Relaxed crystal structures

NaHg2 (P6/mmm), relaxed in r2SCAN:
{"group": "P6/mmm", "cell": {"a": 5.088, "c": 3.249}, "sites": [["Na", "1a", 0, 0, 0], ["Hg", "2d", "1/3", "2/3", 0.5]]}

BaHg2 (P6/mmm), relaxed in r2SCAN:
{"group": "P6/mmm", "cell": {"a": 5.158, "c": 4.198}, "sites": [["Ba", "1a", 0, 0, 0], ["Hg", "2d", "1/3", "2/3", 0.5]]}

RbPt3Hg5 (P6/mmm), relaxed in r2SCAN:
{"group": "P6/mmm", "cell": {"a": 5.699, "c": 7.388}, "sites": [["Rb", "1a", 0, 0, 0], ["Pt", "3g", 0.5, 0, 0.5], ["Hg", "1b", 0, 0, 0.5], ["Hg", "4h", "1/3", "2/3", 0.1904]]}

RbPt3Hg4Bi (P6/mmm), relaxed in r2SCAN:
{"group": "P6/mmm", "cell": {"a": 5.695, "c": 7.602}, "sites": [["Rb", "1a", 0, 0, 0], ["Pt", "3g", 0.5, 0, 0.5], ["Bi", "1b", 0, 0, 0.5], ["Hg", "4h", "1/3", "2/3", 0.1881]]}

LaHg2 (P6/mmm), no spin, relaxed in r2SCAN:
{"group": "P6/mmm", "cell": {"a": 5.011, "c": 3.664}, "sites": [["La", "1a", 0, 0, 0], ["Hg", "2d", "1/3", "2/3", 0.5]]}

BaLaHg4 (P6/mmm), relaxed in r2SCAN:
{"group": "P6/mmm", "cell": {"a": 5.075, "c": 7.923}, "sites": [["La", "1a", 0, 0, 0], ["Ba", "1b", 0, 0, 0.5], ["Hg", "4h", "1/3", "2/3", 0.2117]]}

BaLa2Hg6 (P6/mmm), relaxed in r2SCAN:
{"group": "P6/mmm", "cell": {"a": 8.815, "c": 3.718}, "sites": [["Ba", "1a", 0, 0, 0], ["La", "2c", "1/3", "2/3", 0], ["Hg", "6k", 0.3368, 0, 0.5]]}

La2Hg3Zn (P6/mmm), relaxed in r2SCAN:
{"group": "P6/mmm", "cell": {"a": 9.77, "c": 3.739}, "sites": [["La", "1a", 0, 0, 0], ["La", "3f", 0.5, 0, 0], ["Zn", "2d", "1/3", "2/3", 0.5], ["Hg", "6m", 0.1721, 0.3442, 0.5]]}

La2Hg3Ga (P6/mmm), relaxed in r2SCAN:
{"group": "P6/mmm", "cell": {"a": 9.713, "c": 3.824}, "sites": [["La", "1a", 0, 0, 0], ["La", "3f", 0.5, 0, 0], ["Ga", "2d", "1/3", "2/3", 0.5], ["Hg", "6m", 0.1707, 0.3414, 0.5]]}
